Relaxed structures from a DFT study of an O vacancy holding one H in amorphous In-Ga-Zn oxide (In:Ga:Zn = 3:1:1)

They can include metastable forms and reference structures, such as a clean host or a free molecule. Learned potentials proposed many of the starting structures, and made any amorphous part.

A periodic cell (Ga14HIn42O97Zn14, charge +1), relaxed in r2SCAN:
168
Lattice="13.0419 0 0 0 13.0419 0 0 0 13.0419" pbc="T T T"
In 5.101 0.85 0.025
O 3.043 4.223 0.148
H 2.432 12.438 0.137
In 8.019 12.524 0.142
O 1.695 6.98 0.207
In 6.872 9.649 0.313
O 9.999 12.186 0.454
O 9.083 9.485 0.731
O 11.37 1.469 0.812
In 5.034 4.495 0.786
O 5.017 6.592 0.801
O 7.555 4.461 0.923
In 3.371 8.156 0.902
O 6.213 11.646 0.909
O 11.328 4.596 1.016
In 12.936 6.107 0.978
O 1.388 2.282 1.223
O 5.715 2.515 1.169
Ga 9.473 4.877 1.327
In 1.276 10.861 1.38
O 3.925 0.417 1.62
In 12.503 2.956 1.724
O 8.122 1.02 1.762
In 6.924 6.849 1.874
Ga 7.519 2.832 1.99
O 9.118 6.578 2.049
Zn 2.346 3.889 2.051
O 3.266 10.176 2.053
In 10.064 10.706 2.068
Zn 2.15 0.927 2.333
O 6.601 8.866 2.321
In 4.768 11.678 2.392
O 9.332 3.384 2.502
O 0.63 4.634 2.473
In 10.117 1.198 2.561
O 12.72 10.303 2.604
O 4.083 4.215 2.723
O 12.776 7.152 2.837
O 3.186 7.407 2.82
O 1.417 12.346 2.806
In 4.767 2.054 3.174
O 10.886 12.356 3.241
O 8.314 11.394 3.287
Zn 7.47 0.193 3.563
O 11.678 2.324 3.576
O 6.286 5.863 3.6
Zn 9.647 7.431 3.619
O 10.289 9.227 3.574
O 5.577 0.112 3.743
O 6.67 2.725 3.655
O 2.848 1.906 3.86
Ga 0.101 5.704 3.902
In 12.296 8.859 3.946
In 3.547 9.147 3.888
In 12.822 12.042 3.938
In 4.179 5.933 3.999
In 7.174 9.825 4.116
O 5.116 10.523 4.197
Zn 10.371 3.745 4.361
O 9.038 0.84 4.57
O 11.551 5.279 4.694
In 6.672 4.288 5.027
O 1.551 5.742 5.084
In 9.792 11.901 5.135
O 1.974 9.681 5.181
Zn 12.396 1.963 5.396
O 8.711 3.979 5.36
O 3.786 7.559 5.369
Zn 5.025 12.118 5.396
O 9.563 7.312 5.524
O 0.393 0.249 5.606
O 4.667 4.553 5.561
O 6.789 8.402 5.596
O 12.781 7.919 5.679
O 11.795 11.197 5.659
In 2.369 1.294 5.798
O 3.174 12.436 5.835
O 0.969 2.842 5.921
O 8.446 10.506 5.903
In 1.792 7.704 6.053
Zn 8.711 5.723 6.223
O 10.922 2.646 6.373
In 11.379 6.598 6.41
Zn 5.105 8.49 6.415
In 8.963 1.866 6.457
Ga 1.196 4.536 6.45
Zn 8.492 8.676 6.546
Ga 2.644 10.835 6.506
O 6.28 12.792 6.62
O 4.075 2.056 6.836
O 6.965 2.478 6.949
Ga 12.87 12.061 6.934
O 7.012 5.519 7.078
O 4.266 10.196 7.116
Ga 4.161 3.907 7.184
O 9.369 12.87 7.172
Zn 7.713 11.704 7.272
Ga 5.639 1.244 7.415
O 12.774 5.191 7.405
O 10.046 5.443 7.612
O 1.18 10.982 7.611
O 2.473 4.378 7.737
O 1.739 7.313 8.053
In 11.205 3.71 8.198
O 4.705 7.702 8.204
O 8.386 8.054 8.367
O 12.213 12.901 8.4
In 7.362 3.926 8.464
O 11.449 7.758 8.48
O 9.271 2.789 8.63
In 6.585 6.921 8.623
O 5.21 4.13 8.674
O 1.792 1.103 8.877
O 6.94 10.873 8.851
Zn 1.656 3.068 8.967
In 13.03 6.466 9.059
In 5.006 9.88 9.075
In 10.281 12.551 9.128
O 5.296 0.9 9.212
O 10.005 10.504 9.248
O 12.724 2.784 9.3
Ga 3.097 7.517 9.294
In 9.722 6.58 9.378
Zn 1.307 10.339 9.435
Ga 12.99 0.988 9.745
Ga 11.182 9.189 9.678
O 7.857 5.634 9.848
O 3.017 9.315 9.813
In 3.376 0.186 9.87
O 8.554 0.273 10.005
O 11.372 5.295 9.963
In 8.193 9.566 10.054
O 6.326 8.429 10.202
Ga 8.755 2.049 10.311
In 6.601 12.455 10.302
O 7.097 2.957 10.385
O 12.815 9.568 10.364
In 4.834 3.273 10.519
O 2.652 3.773 10.519
O 4.65 11.531 10.482
O 1.157 6.962 10.602
O 1.983 11.753 10.608
O 3.828 6.61 10.724
O 11.387 0.337 10.822
O 9.857 8.264 10.77
O 0.77 1.13 11.486
O 3.841 1.588 11.556
O 9.563 3.098 11.585
Zn 3.463 10.253 11.57
In 2.26 5.56 11.714
O 7.578 10.868 11.658
In 11.286 4.329 11.817
In 7.831 4.526 11.751
O 5.698 4.796 11.801
In 5.555 7.164 11.791
O 6.8 0.649 12.001
In 0.465 8.411 11.985
Ga 1.259 12.507 12.102
In 1.885 2.693 12.222
O 0.323 4.41 12.35
O 9.552 5.615 12.482
O 4.755 9.082 12.616
Ga 11.436 0.025 12.67
O 7.398 7.554 12.834
O 1.915 9.677 12.798
O 11.849 7.55 12.919
In 9.681 7.72 12.888
O 12.848 11.867 13.015

A periodic cell (Ga14HIn42O97Zn14, charge +1), relaxed in HSE06:
168
Lattice="13.0419 0 0 0 13.0419 0 0 0 13.0419" pbc="T T T"
O 3.05 4.233 0.113
H 2.407 12.44 0.14
In 7.995 12.52 0.143
O 1.689 6.984 0.224
In 6.92 9.62 0.327
O 9.963 12.18 0.473
O 9.113 9.467 0.715
O 11.363 1.437 0.837
In 5.018 4.527 0.794
O 5.033 6.602 0.815
O 7.584 4.427 0.896
In 3.356 8.174 0.911
O 11.325 4.567 0.995
In 12.928 6.087 0.967
O 6.315 11.55 0.976
O 1.378 2.309 1.189
O 5.697 2.555 1.17
Ga 9.477 4.865 1.322
In 1.29 10.899 1.386
O 3.951 0.388 1.541
In 12.489 2.929 1.73
O 8.125 1.023 1.769
In 6.939 6.847 1.875
Ga 7.538 2.833 1.987
Zn 2.336 3.905 2.021
O 9.107 6.547 2.061
O 3.264 10.214 2.071
In 9.98 10.708 2.094
Zn 2.189 0.941 2.265
O 6.69 8.843 2.348
In 4.801 11.675 2.346
O 9.339 3.382 2.51
O 0.609 4.612 2.462
In 10.118 1.169 2.574
O 4.063 4.248 2.715
O 12.864 10.277 2.702
O 1.318 12.44 2.742
O 12.762 7.104 2.825
O 3.224 7.443 2.822
In 4.786 2.07 3.156
O 10.876 12.318 3.247
O 8.307 11.381 3.336
O 10.329 9.202 3.528
Zn 7.474 0.188 3.572
O 11.666 2.307 3.574
O 6.669 2.744 3.64
O 6.292 5.86 3.591
Zn 9.639 7.428 3.618
O 5.57 0.122 3.688
O 2.884 1.887 3.814
Ga 0.094 5.669 3.898
In 12.309 8.805 3.914
In 3.528 9.173 3.898
In 4.203 5.952 3.992
In 12.815 12.028 3.953
In 7.155 9.823 4.143
O 5.115 10.524 4.17
Zn 10.353 3.736 4.357
O 9.048 0.831 4.587
O 11.557 5.255 4.709
In 6.683 4.3 5.008
O 1.529 5.74 5.088
O 2 9.664 5.23
In 9.796 11.909 5.167
Zn 5.005 12.139 5.343
Zn 12.393 1.968 5.399
O 8.696 3.978 5.371
O 3.778 7.554 5.36
O 9.571 7.294 5.526
O 0.402 0.25 5.607
O 4.695 4.559 5.552
O 6.78 8.425 5.627
In 2.376 1.288 5.736
O 12.785 7.908 5.667
O 11.782 11.245 5.689
O 3.164 12.427 5.817
O 0.988 2.843 5.862
O 8.471 10.499 5.914
In 1.792 7.688 6.061
Zn 8.719 5.708 6.255
O 10.915 2.636 6.391
Ga 1.19 4.522 6.442
In 11.393 6.587 6.401
Zn 5.081 8.486 6.428
In 8.963 1.856 6.478
Zn 8.506 8.668 6.546
Ga 2.652 10.841 6.534
O 6.304 12.79 6.534
O 4.09 2.026 6.783
O 6.977 2.451 6.978
Ga 12.874 12.088 6.952
Ga 4.164 3.869 7.147
O 7.019 5.515 7.112
O 4.262 10.195 7.152
O 9.355 12.876 7.201
Zn 7.695 11.695 7.263
Ga 5.647 1.205 7.386
O 12.786 5.189 7.416
O 10.078 5.455 7.616
O 1.185 11.011 7.627
O 2.48 4.329 7.702
O 1.76 7.285 8.057
In 11.195 3.711 8.201
O 4.731 7.698 8.223
O 8.399 8.056 8.378
O 12.198 12.908 8.418
In 7.333 3.912 8.476
O 11.461 7.764 8.492
O 9.259 2.811 8.636
In 6.612 6.935 8.634
O 5.186 4.085 8.657
O 1.791 1.101 8.915
O 6.94 10.866 8.857
Zn 1.646 3.06 8.957
O 5.301 0.771 9.147
In 13.032 6.471 9.059
In 5.011 9.885 9.096
In 10.27 12.551 9.153
O 12.71 2.779 9.285
Ga 3.119 7.522 9.289
O 10.009 10.509 9.279
In 9.731 6.582 9.375
Zn 1.308 10.351 9.452
Ga 11.185 9.19 9.688
Ga 12.977 0.994 9.754
O 7.869 5.633 9.846
O 3.023 9.311 9.818
In 3.389 0.185 9.864
O 8.551 0.288 10.034
O 11.372 5.304 9.963
In 8.197 9.568 10.06
O 6.333 8.428 10.211
Ga 8.737 2.069 10.308
In 6.601 12.437 10.304
O 7.076 2.972 10.402
O 12.812 9.572 10.38
In 4.764 3.411 10.538
O 2.602 3.832 10.511
O 4.65 11.517 10.502
O 1.127 6.98 10.614
O 1.994 11.767 10.621
O 3.824 6.613 10.733
O 11.384 0.32 10.841
O 9.858 8.258 10.768
O 0.759 1.146 11.493
O 3.841 1.664 11.489
O 9.563 3.119 11.57
Zn 3.458 10.253 11.583
In 7.836 4.535 11.743
In 2.237 5.599 11.72
O 7.585 10.856 11.654
In 11.271 4.351 11.808
O 5.704 4.835 11.814
In 5.545 7.191 11.807
O 6.753 0.605 12.017
In 0.456 8.423 12.001
Ga 1.23 12.516 12.095
In 1.833 2.739 12.194
O 0.309 4.44 12.334
O 9.555 5.627 12.483
O 4.745 9.073 12.641
Ga 11.413 -0.001 12.687
O 7.398 7.552 12.838
O 1.904 9.673 12.825
O 11.857 7.545 12.927
In 9.698 7.715 12.875
In 5.063 0.97 13.012
O 12.833 11.851 13.003

A periodic cell (Ga14HIn42O97Zn14, net moment 1 μB), relaxed in r2SCAN:
168
Lattice="13.0419 0 0 0 13.0419 0 0 0 13.0419" pbc="T T T"
O 2.952 4.32 0.192
O 1.74 7.182 0.18
In 7.949 12.513 0.165
In 7.001 9.563 0.38
H 2.155 12.541 0.355
O 9.944 12.178 0.458
In 4.973 4.416 0.746
O 9.186 9.439 0.74
O 11.346 1.452 0.842
O 5.084 6.503 0.798
O 7.559 4.475 0.928
In 3.532 8.023 0.948
O 11.345 4.581 1.008
In 12.998 6.098 0.956
O 5.722 2.482 1.08
O 1.353 2.287 1.239
Ga 9.497 4.84 1.33
In 1.089 10.839 1.315
O 6.656 11.394 1.358
In 12.478 2.947 1.747
O 3.857 0.609 1.754
O 8.123 1.028 1.753
In 6.975 6.691 1.871
O 3 9.988 1.874
Ga 7.472 2.81 1.961
In 4.666 11.639 2.039
O 9.16 6.533 2.059
In 10.111 10.711 2.084
Zn 2.338 3.808 2.18
O 6.683 8.688 2.342
Zn 2.051 0.892 2.393
O 9.309 3.376 2.513
O 0.625 4.636 2.487
In 10.087 1.21 2.597
O 12.539 10.323 2.565
O 4.103 4.193 2.728
O 12.854 7.167 2.809
O 3.212 7.326 2.839
O 1.366 12.264 2.818
In 4.727 1.999 3.148
O 10.892 12.398 3.271
O 8.423 11.364 3.408
Zn 7.458 0.103 3.474
O 5.576 0.055 3.639
O 11.659 2.354 3.603
O 6.623 2.707 3.626
Zn 9.565 7.447 3.628
O 10.26 9.209 3.605
O 6.323 5.817 3.66
In 3.405 9.154 3.827
O 2.752 2 3.865
Ga 0.086 5.716 3.902
In 12.259 8.83 3.911
O 4.973 10.531 3.948
In 4.223 5.923 4.019
In 7.082 9.867 4.021
In 12.794 12.024 3.994
Zn 10.353 3.776 4.362
O 8.988 0.845 4.566
O 11.519 5.328 4.682
In 6.64 4.208 5.048
O 1.507 5.762 5.111
O 1.88 9.717 5.158
In 9.751 11.896 5.151
Zn 4.964 12.141 5.226
O 3.711 7.584 5.349
Zn 12.365 1.97 5.415
O 8.692 3.971 5.371
O 9.504 7.324 5.534
O 6.726 8.469 5.538
O 0.369 0.27 5.631
O 4.645 4.569 5.59
O 12.747 7.942 5.671
O 11.768 11.224 5.719
In 2.328 1.338 5.794
O 3.132 12.473 5.778
O 8.387 10.533 5.949
O 0.91 2.865 6
In 1.75 7.731 6.079
Zn 8.668 5.729 6.207
In 8.94 1.889 6.433
O 10.9 2.678 6.382
In 11.336 6.641 6.414
Zn 5.054 8.487 6.357
Ga 1.152 4.569 6.475
Zn 8.418 8.708 6.521
Ga 2.601 10.88 6.466
O 6.093 12.761 6.65
O 4.008 2.105 6.851
O 6.918 2.49 6.924
O 4.208 10.187 7.022
Ga 12.859 12.091 6.98
O 6.986 5.528 7.081
Ga 4.115 3.954 7.213
Zn 7.624 11.76 7.235
O 9.306 12.91 7.176
Ga 5.568 1.272 7.41
O 12.746 5.258 7.428
O 10.012 5.472 7.605
O 1.201 11.045 7.66
O 2.432 4.439 7.763
O 1.725 7.424 8.096
In 11.175 3.757 8.196
O 4.681 7.752 8.185
O 8.359 8.067 8.348
O 12.171 12.954 8.416
In 7.341 3.937 8.462
O 11.437 7.807 8.477
O 9.248 2.813 8.615
In 6.554 6.932 8.614
O 5.193 4.196 8.676
O 6.965 10.886 8.838
O 1.712 1.16 8.893
Zn 1.604 3.127 8.996
In 5.017 9.901 8.952
In 13.022 6.536 9.085
In 10.232 12.572 9.11
O 5.239 1.111 9.244
O 12.666 2.849 9.342
Ga 3.09 7.62 9.343
O 10.002 10.53 9.276
In 9.695 6.62 9.366
Zn 1.406 10.413 9.517
Ga 11.191 9.227 9.69
In 3.322 0.257 9.841
Ga 12.921 1.048 9.773
O 7.84 5.653 9.854
O 3.089 9.395 9.939
O 8.517 0.3 10.002
O 11.353 5.353 9.958
In 8.177 9.579 10.055
O 4.659 11.634 10.131
O 6.319 8.43 10.18
Ga 8.766 2.07 10.304
In 6.587 12.488 10.296
O 7.109 2.971 10.383
O 12.838 9.624 10.358
In 4.834 3.23 10.472
O 2.613 3.84 10.523
O 1.136 7.061 10.637
O 3.842 6.635 10.708
O 1.989 11.846 10.706
O 11.305 0.396 10.819
O 9.864 8.283 10.768
O 0.675 1.221 11.524
O 3.723 1.666 11.524
O 9.577 3.11 11.576
In 2.263 5.633 11.688
Zn 3.968 10.51 11.656
O 7.512 10.841 11.665
In 11.287 4.369 11.8
In 7.82 4.529 11.753
O 5.674 4.771 11.775
In 5.607 7.127 11.763
O 6.706 0.607 12.032
In 0.435 8.531 12.047
Ga 1.193 12.611 12.15
In 1.848 2.77 12.241
O 0.326 4.531 12.337
O 9.56 5.59 12.483
O 4.82 8.98 12.638
Ga 11.338 0.04 12.661
O 7.451 7.494 12.812
O 11.868 7.49 12.888
In 9.718 7.681 12.882
O 12.738 11.834 12.916
In 4.895 0.783 13.002
O 4.289 11.811 12.983

A periodic cell (Ga14HIn42O97Zn14, net moment 1 μB), relaxed in HSE06:
168
Lattice="13.0419 0 0 0 13.0419 0 0 0 13.0419" pbc="T T T"
O 2.951 4.325 0.167
O 1.732 7.175 0.178
In 7.943 12.506 0.165
In 7.026 9.558 0.387
H 2.156 12.505 0.36
O 9.927 12.162 0.467
In 4.962 4.428 0.738
O 9.2 9.429 0.736
O 5.081 6.508 0.792
O 11.338 1.426 0.865
O 7.573 4.453 0.902
In 12.987 6.083 0.945
In 3.507 8.03 0.945
O 11.331 4.563 0.993
O 5.713 2.501 1.066
O 1.336 2.304 1.222
Ga 9.486 4.834 1.325
In 1.094 10.876 1.348
O 6.67 11.378 1.355
O 3.866 0.62 1.742
In 12.46 2.936 1.741
O 8.126 1.023 1.758
Ga 7.472 2.805 1.944
In 6.968 6.698 1.858
O 2.984 10 1.883
In 4.687 11.654 2.033
Zn 2.327 3.83 2.144
O 9.13 6.509 2.069
In 10.061 10.709 2.105
O 6.733 8.686 2.345
Zn 2.062 0.916 2.377
O 9.303 3.37 2.51
O 0.603 4.624 2.475
In 10.081 1.202 2.608
O 12.59 10.324 2.618
O 4.088 4.212 2.712
O 12.859 7.139 2.794
O 3.256 7.349 2.837
O 1.305 12.327 2.817
In 4.731 2.004 3.126
O 10.866 12.378 3.278
O 8.405 11.348 3.437
Zn 7.462 0.103 3.48
O 5.574 0.058 3.617
O 11.647 2.348 3.597
O 6.611 2.718 3.602
O 6.322 5.82 3.642
Zn 9.542 7.441 3.628
O 10.279 9.182 3.569
In 3.401 9.163 3.827
O 2.782 1.996 3.859
Ga 0.081 5.697 3.895
In 12.261 8.791 3.874
O 4.97 10.53 3.928
In 4.238 5.926 4.011
In 7.062 9.863 4.024
In 12.767 12.026 4.009
Zn 10.337 3.774 4.355
O 8.99 0.841 4.584
O 11.517 5.322 4.679
In 6.649 4.214 5.014
O 1.487 5.758 5.112
O 1.91 9.697 5.186
In 9.746 11.909 5.177
Zn 4.952 12.158 5.209
O 3.705 7.572 5.34
Zn 12.361 1.984 5.419
O 8.675 3.974 5.373
O 9.507 7.31 5.537
O 6.724 8.502 5.547
O 0.367 0.275 5.637
O 4.676 4.574 5.583
O 12.749 7.934 5.647
O 11.753 11.266 5.74
In 2.331 1.33 5.763
O 3.123 12.463 5.774
O 0.924 2.864 5.965
O 8.419 10.539 5.972
In 1.749 7.718 6.074
Zn 8.673 5.717 6.237
O 10.89 2.68 6.393
In 11.346 6.636 6.398
Zn 5.039 8.481 6.357
In 8.939 1.887 6.451
Ga 1.151 4.559 6.472
Zn 8.433 8.709 6.516
Ga 2.607 10.877 6.483
O 6.106 12.76 6.62
O 4.019 2.082 6.82
O 6.93 2.473 6.944
O 4.212 10.186 7.043
Ga 12.863 12.11 6.993
O 6.992 5.534 7.115
Ga 4.123 3.924 7.185
Zn 7.623 11.758 7.241
O 9.305 12.926 7.202
Ga 5.575 1.256 7.404
O 12.753 5.258 7.428
O 10.042 5.487 7.605
O 2.442 4.401 7.737
O 1.202 11.056 7.663
O 1.747 7.388 8.087
In 11.17 3.76 8.199
O 4.72 7.75 8.19
O 8.372 8.078 8.357
O 12.169 12.949 8.438
In 7.319 3.932 8.465
O 11.446 7.814 8.482
O 9.239 2.84 8.619
In 6.588 6.949 8.628
O 5.178 4.145 8.666
O 1.725 1.148 8.928
O 6.964 10.893 8.855
Zn 1.61 3.112 8.993
In 5.021 9.91 8.962
In 13.02 6.541 9.072
In 10.233 12.575 9.132
O 5.248 1.059 9.227
O 12.663 2.837 9.318
Ga 3.124 7.618 9.313
O 10.004 10.541 9.31
In 9.705 6.625 9.359
Zn 1.411 10.413 9.528
Ga 11.191 9.23 9.696
Ga 12.922 1.049 9.784
In 3.337 0.256 9.859
O 7.855 5.656 9.851
O 3.099 9.386 9.902
O 8.524 0.319 10.014
O 11.351 5.356 9.953
In 8.178 9.587 10.062
O 6.326 8.433 10.189
O 4.67 11.627 10.152
Ga 8.757 2.092 10.3
In 6.592 12.496 10.297
O 7.099 2.985 10.388
O 12.835 9.619 10.368
In 4.816 3.271 10.487
O 2.598 3.852 10.527
O 1.093 7.043 10.645
O 3.83 6.645 10.709
O 2.013 11.841 10.723
O 11.316 0.38 10.84
O 9.863 8.28 10.764
O 0.692 1.216 11.529
O 3.742 1.69 11.513
O 9.577 3.135 11.561
In 7.819 4.541 11.743
In 2.248 5.645 11.677
Zn 3.987 10.528 11.68
O 7.521 10.832 11.672
In 11.271 4.397 11.796
O 5.675 4.788 11.774
In 5.59 7.15 11.77
O 6.702 0.588 12.042
In 0.418 8.513 12.046
Ga 1.186 12.599 12.148
In 1.833 2.784 12.231
O 0.309 4.537 12.333
O 9.553 5.606 12.483
Ga 11.332 0.018 12.68
O 4.798 8.98 12.652
O 7.437 7.505 12.813
O 11.861 7.485 12.902
In 9.719 7.684 12.869
O 12.743 11.827 12.929
In 4.893 0.802 12.993
O 4.314 11.834 13.001

A periodic cell (Ga14HIn42O97Zn14, charge -1), relaxed in r2SCAN:
168
Lattice="13.0419 0 0 0 13.0419 0 0 0 13.0419" pbc="T T T"
In 4.757 0.653 0.054
O 3.065 4.165 0.096
O 1.742 6.859 0.197
In 7.829 12.613 0.172
In 6.897 9.615 0.373
O 9.804 12.324 0.523
O 9.116 9.489 0.676
O 11.298 1.486 0.758
In 5.048 4.401 0.761
O 5.03 6.521 0.801
In 12.976 6.008 0.93
In 3.356 8.166 0.861
O 7.515 4.448 0.955
O 11.347 4.538 1.03
O 1.435 2.294 1.192
O 5.642 2.402 1.201
O 6.391 11.518 1.2
Ga 9.491 4.838 1.342
In 1.492 11.272 1.317
In 12.538 2.86 1.707
O 8.082 1.026 1.836
O 3.796 0.455 1.883
In 6.954 6.773 1.86
Ga 7.457 2.813 2.017
Zn 2.358 3.932 1.959
O 9.163 6.551 2.06
In 9.882 10.756 2.074
O 3.267 10.398 2.155
O 6.752 8.782 2.389
In 10.123 1.133 2.547
O 9.306 3.362 2.504
O 0.63 4.563 2.489
In 4.829 11.747 2.505
O 0.714 12.918 2.521
Zn 2.069 1.09 2.663
O 4.059 4.238 2.727
O 12.812 7.067 2.764
O 3.219 7.51 2.795
O 0.321 10.344 2.85
In 4.724 2.059 3.269
O 10.877 12.252 3.251
O 10.486 9.228 3.415
O 8.303 11.357 3.432
Zn 7.485 0.194 3.618
O 11.661 2.307 3.556
O 6.3 5.88 3.615
Zn 9.717 7.487 3.581
O 6.632 2.766 3.693
In 12.477 8.824 3.77
O 5.617 0.137 3.882
Ga 0.103 5.657 3.891
In 3.445 9.248 3.902
In 4.193 5.989 3.96
O 2.874 1.931 4.144
In 12.841 12.019 4.061
In 7.126 9.768 4.195
Zn 10.37 3.747 4.314
O 5.12 10.51 4.283
O 9.08 0.837 4.574
O 11.541 5.292 4.687
In 6.677 4.331 5.052
O 1.555 5.752 5.067
In 9.79 11.88 5.168
Zn 12.453 1.974 5.342
O 8.729 4.008 5.344
O 3.756 7.601 5.331
O 1.955 9.706 5.296
O 9.566 7.369 5.489
Zn 5.004 12.123 5.495
O 4.706 4.719 5.603
O 12.797 7.932 5.589
O 0.41 0.271 5.729
O 6.769 8.37 5.698
O 11.763 11.299 5.811
O 3.133 12.418 5.814
O 0.942 2.872 6.029
O 8.452 10.477 5.967
In 1.787 7.71 6.07
In 2.391 1.31 6.153
Zn 8.737 5.758 6.188
O 10.962 2.663 6.332
In 9.019 1.893 6.443
In 11.393 6.669 6.379
Zn 5.049 8.477 6.441
Ga 1.232 4.574 6.464
Zn 8.482 8.659 6.613
Ga 2.626 10.861 6.6
O 4.258 2.189 6.729
O 6.192 12.774 6.804
O 7.067 2.478 6.993
O 7.081 5.506 7.108
Ga 12.867 12.147 7.079
Ga 4.233 4.005 7.208
O 4.251 10.189 7.154
O 9.324 12.88 7.157
Zn 7.668 11.677 7.293
O 12.805 5.282 7.397
Ga 5.686 1.326 7.488
O 10.075 5.497 7.581
O 2.524 4.427 7.734
O 1.183 11.057 7.732
In 11.259 3.785 8.118
O 1.736 7.393 8.074
O 4.687 7.675 8.23
O 2.113 1.144 8.41
O 8.375 8.039 8.416
In 7.457 3.916 8.509
O 11.433 7.812 8.478
O 9.401 2.805 8.648
O 12.148 12.898 8.598
O 5.288 4.178 8.707
In 6.564 6.879 8.652
Zn 1.721 3.001 8.905
O 6.968 10.835 8.887
In 13.03 6.553 9.072
In 5.009 9.841 9.096
In 10.131 12.533 9.092
O 12.781 2.829 9.198
O 5.252 1.115 9.294
O 10.006 10.504 9.325
In 9.731 6.607 9.374
Ga 3.073 7.54 9.369
Zn 1.383 10.348 9.544
In 3.284 0.191 9.827
Ga 11.208 9.211 9.753
Ga 12.56 1.159 9.895
O 7.893 5.634 9.879
O 3.062 9.319 9.927
O 8.415 0.287 9.954
O 11.386 5.334 9.962
In 8.176 9.565 10.127
O 6.334 8.394 10.225
O 4.623 11.589 10.228
Ga 8.978 2.016 10.337
O 12.899 9.419 10.348
In 6.526 12.492 10.3
O 7.235 2.905 10.376
In 4.925 3.097 10.475
O 2.655 3.706 10.471
O 1.249 6.925 10.584
O 10.838 0.924 10.72
O 3.885 6.585 10.734
O 1.992 11.786 10.725
O 9.869 8.269 10.805
O 0.678 1.095 11.337
O 3.694 1.549 11.536
O 9.563 3.151 11.677
In 2.331 5.484 11.662
Zn 3.554 10.511 11.748
O 7.493 10.886 11.697
In 11.275 4.373 11.829
In 7.828 4.487 11.761
O 5.701 4.673 11.782
In 5.572 7.161 11.829
In 0.572 8.367 12.031
O 12.161 11.866 11.964
O 6.536 0.627 12.053
Ga 0.869 12.362 12.098
In 1.849 2.627 12.172
O 0.317 4.369 12.311
Ga 11.099 0.159 12.527
O 9.55 5.611 12.527
O 4.841 9.081 12.677
H 4.074 11.925 12.739
O 7.429 7.521 12.853
O 11.901 7.483 12.881
In 9.728 7.696 12.915
O 2.03 9.575 12.868
